Relaxed structures: Fm-3m ZrO2(110) on Imma BaPbO3(121)

3 cells of ZrO2(110) on 1 of BaPbO3(121), with [1-1-2] along [1-11]; the film is strained by −2.2% and −3.2% in the plane and +2.5% along its normal. The learned potential PET-MAD placed the film on the substrate, for up to three pairs of terminations. DFT then relaxed up to 6 Å on each side of the interface, with the rest of the substrate held and the rest of the film rigid, and the same atoms of each slab alone.

The interface (16 Ba, 114 O, 16 Pb and 33 Zr atoms), relaxed in r2SCAN+rVV10:
179
Lattice="6.0424 0 0 -0.0824 8.5829 0 0 0 57.6" pbc="T T F"
O 4.988 4.106 7.071
O 1.25 8.463 7.096
Ba 0.142 6.202 8.104
Ba 0.107 1.928 8.151
Pb 3.318 4.101 8.245
O 2.891 6.211 8.181
Pb 2.936 8.374 8.247
O 3.38 1.92 8.404
O 1.443 4.022 9.301
O 4.807 8.169 9.316
O 4.428 4.341 10.056
O 1.855 8.425 10.091
O 5.972 1.967 10.942
Ba 3.18 1.961 11.224
Pb 0.141 4.105 11.207
Ba 3.106 6.284 11.249
Pb 0.057 8.414 11.204
O 0.306 6.261 11.348
O 1.823 3.846 12.527
O 4.379 8.423 12.507
O 1.453 0.129 12.929
O 4.858 4.135 12.949
O 2.875 6.291 14.018
Pb 3.115 4.148 14.239
Ba 0.087 6.274 14.225
Pb 3.074 8.439 14.239
Ba 0.1 2.021 14.252
O 3.354 2.004 14.459
O 1.372 4.16 15.528
O 4.776 8.166 15.548
O 4.406 4.449 15.95
O 1.768 8.456 15.97
O 5.911 2.029 17.039
Ba 3.122 2.011 17.246
Pb 0.067 4.176 17.26
Ba 3.054 6.341 17.273
Pb 0.025 8.468 17.26
O 0.265 6.324 17.48
O 4.325 8.48 18.549
O 1.769 3.903 18.569
O 1.399 0.187 18.971
O 4.804 4.193 18.991
O 2.821 6.349 20.06
Ba 0.046 2.079 20.294
Pb 3.061 4.205 20.28
Ba 0.033 6.332 20.267
Pb 3.02 8.497 20.28
O 3.3 2.062 20.501
O 1.318 4.217 21.57
O 4.722 8.224 21.59
O 4.352 4.507 21.992
O 1.714 8.513 22.012
O 5.857 2.086 23.081
Ba 3.068 2.069 23.288
Pb 0.013 4.234 23.301
Ba 3 6.399 23.315
Pb -0.029 8.525 23.301
O 0.211 6.382 23.522
O 1.715 3.961 24.611
O 4.271 8.538 24.591
O 1.345 0.244 25.013
O 4.75 4.25 25.033
O 2.855 6.401 26.207
Pb 3.055 0.028 26.33
Ba -0.007 2.135 26.342
Pb 3.014 4.206 26.329
Ba -0.028 6.408 26.281
O 3.263 2.123 26.426
O 4.761 8.525 27.517
O 1.253 4.162 27.552
O 1.688 0.229 28.142
O 4.435 4.154 28.174
Ba 2.998 6.436 28.928
O 0.107 6.443 29.058
Pb 5.923 8.507 29.429
Pb 0.114 4.338 29.451
Ba 3.063 2.144 29.569
O 0.03 2.076 29.93
O 2.123 4.542 30.204
O 3.956 8.29 30.213
O 5.942 4.2 31.631
O 0.107 0.013 31.811
O 1.996 7.116 32.025
O 4.026 5.739 32.138
O 4.06 1.467 32.184
Zr 0 2.14 32.184
O 1.982 2.821 32.187
Zr 2.069 4.956 32.187
Zr 3.964 7.892 32.212
Zr 1.01 7.813 33.721
O 0.912 5.602 33.821
O 0.938 1.329 33.925
Zr 3.014 2.145 33.862
O 5.128 2.977 33.904
Zr 4.931 5.078 33.923
O 5.05 7.27 33.926
O 2.968 8.567 33.946
O 2.982 4.28 33.985
O 3.992 1.488 35.739
O 3.997 5.77 35.723
O 1.879 7.14 35.703
Zr -0.007 2.139 35.779
O 1.972 2.853 35.762
O 5.975 4.349 35.816
Zr 1.928 5.014 35.789
Zr 3.98 7.916 35.794
O 6.032 0.029 35.857
O 3.039 0.008 37.607
O 0.977 1.453 37.607
Zr 3.001 2.161 37.607
O 5.026 2.869 37.607
O 2.963 4.314 37.607
Zr 4.988 5.022 37.607
O 0.97 5.73 37.607
O 4.95 7.175 37.607
Zr 0.932 7.883 37.607
O 0.018 0.008 39.448
O 3.998 1.453 39.448
Zr -0.02 2.161 39.448
O 2.005 2.869 39.448
O 5.984 4.314 39.448
Zr 1.967 5.022 39.448
O 3.992 5.73 39.448
O 1.929 7.175 39.448
Zr 3.953 7.883 39.448
O 3.039 0.008 41.289
O 0.977 1.453 41.289
Zr 3.001 2.161 41.289
O 5.026 2.869 41.289
O 2.963 4.314 41.289
Zr 4.988 5.022 41.289
O 0.97 5.73 41.289
O 4.95 7.175 41.289
Zr 0.932 7.883 41.289
O 0.018 0.008 43.13
O 3.998 1.453 43.13
Zr -0.02 2.161 43.13
O 2.005 2.869 43.13
O 5.984 4.314 43.13
Zr 1.967 5.022 43.13
O 3.992 5.73 43.13
O 1.929 7.175 43.13
Zr 3.953 7.883 43.13
O 3.039 0.008 44.971
O 0.977 1.453 44.971
Zr 3.001 2.161 44.971
O 5.026 2.869 44.971
O 2.963 4.314 44.971
Zr 4.988 5.022 44.971
O 0.97 5.73 44.971
O 4.95 7.175 44.971
Zr 0.932 7.883 44.971
Zr -0.018 2.159 46.735
Zr 1.968 5.02 46.735
Zr 3.955 7.881 46.735
O 0.026 0.002 46.804
O 4.011 1.446 46.802
O 2.013 2.863 46.804
O 5.997 4.307 46.802
O 4 5.724 46.804
O 1.942 7.168 46.802
O 3.024 0.018 48.639
O 0.972 1.458 48.634
O 5.011 2.879 48.639
O 2.959 4.319 48.634
O 0.955 5.74 48.639
O 4.946 7.18 48.634
Zr 2.996 2.164 48.811
Zr 4.983 5.025 48.811
Zr 0.927 7.886 48.811
Zr 6.017 2.163 50.263
Zr 1.962 5.024 50.263
Zr 3.948 7.885 50.263
O 6.03 0.027 50.525
O 4.031 1.428 50.532
O 1.975 2.888 50.525
O -0.025 4.289 50.532
O 3.961 5.749 50.525
O 1.962 7.15 50.532

The strained slab of Fm-3m ZrO2(110) alone (66 O and 33 Zr atoms), relaxed in r2SCAN+rVV10:
99
Lattice="6.0424 0 0 -0.0824 8.5829 0 0 0 32" pbc="T T F"
O 2.016 2.86 6.741
O 4.003 5.721 6.741
O -0.053 8.582 6.741
O 4.069 1.402 6.768
O 0.014 4.263 6.768
O 2 7.124 6.769
Zr 0.053 2.108 7.009
Zr 2.039 4.97 7.009
Zr 4.025 7.83 7.009
Zr 3.07 2.112 8.461
Zr 5.057 4.973 8.461
Zr 1.001 7.834 8.463
O 1.077 1.383 8.635
O 5.115 2.804 8.644
O 3.064 4.243 8.635
O 1.06 5.666 8.644
O 5.05 7.104 8.635
O 3.046 8.527 8.644
O 5.998 0.05 10.495
O 3.934 1.497 10.468
Zr -0.011 2.153 10.547
O 1.942 2.911 10.496
O 5.921 4.358 10.468
Zr 1.976 5.013 10.547
O 3.929 5.772 10.496
O 1.865 7.219 10.468
Zr 3.962 7.875 10.547
O 0.997 1.437 12.323
Zr 3.022 2.145 12.323
O 5.047 2.854 12.324
O 2.984 4.298 12.323
Zr 5.009 5.006 12.323
O 0.991 5.715 12.324
O 4.971 7.159 12.323
Zr 0.953 7.867 12.323
O 2.978 8.575 12.324
O 4.018 1.437 14.165
Zr 0.001 2.145 14.164
O 2.026 2.854 14.165
O -0.037 4.298 14.165
Zr 1.987 5.006 14.164
O 4.012 5.715 14.165
O 1.949 7.159 14.165
Zr 3.974 7.867 14.164
O -0.043 8.575 14.165
O 0.997 1.437 16.006
Zr 3.022 2.145 16.005
O 5.047 2.854 16.006
O 2.984 4.298 16.006
Zr 5.009 5.006 16.005
O 0.991 5.715 16.006
O 4.971 7.159 16.006
Zr 0.953 7.867 16.005
O 2.978 8.575 16.006
O 4.018 1.437 17.847
Zr 0.001 2.145 17.846
O 2.026 2.854 17.847
O -0.037 4.298 17.847
Zr 1.987 5.006 17.846
O 4.012 5.715 17.847
O 1.949 7.159 17.847
Zr 3.974 7.867 17.846
O -0.043 8.575 17.847
O 0.997 1.437 19.688
Zr 3.022 2.145 19.688
O 5.047 2.854 19.688
O 2.984 4.298 19.688
Zr 5.009 5.006 19.688
O 0.991 5.715 19.688
O 4.971 7.159 19.688
Zr 0.953 7.867 19.688
O 2.978 8.575 19.688
O 4.031 1.43 21.518
Zr 0.003 2.144 21.451
O 2.034 2.848 21.52
O -0.024 4.291 21.518
Zr 1.989 5.005 21.451
O 4.02 5.708 21.52
O 1.962 7.152 21.518
Zr 3.976 7.866 21.451
O -0.036 8.569 21.52
O 3.045 0.003 23.355
O 0.993 1.442 23.35
O 5.032 2.864 23.355
O 2.98 4.303 23.35
O 0.976 5.724 23.355
O 4.966 7.164 23.35
Zr 3.017 2.149 23.528
Zr 5.004 5.01 23.528
Zr 0.948 7.87 23.528
Zr -0.004 2.147 24.979
Zr 1.982 5.008 24.979
Zr 3.969 7.869 24.979
O 0.009 0.012 25.242
O 4.052 1.413 25.249
O 1.995 2.873 25.242
O -0.004 4.273 25.249
O 3.982 5.734 25.242
O 1.983 7.134 25.249
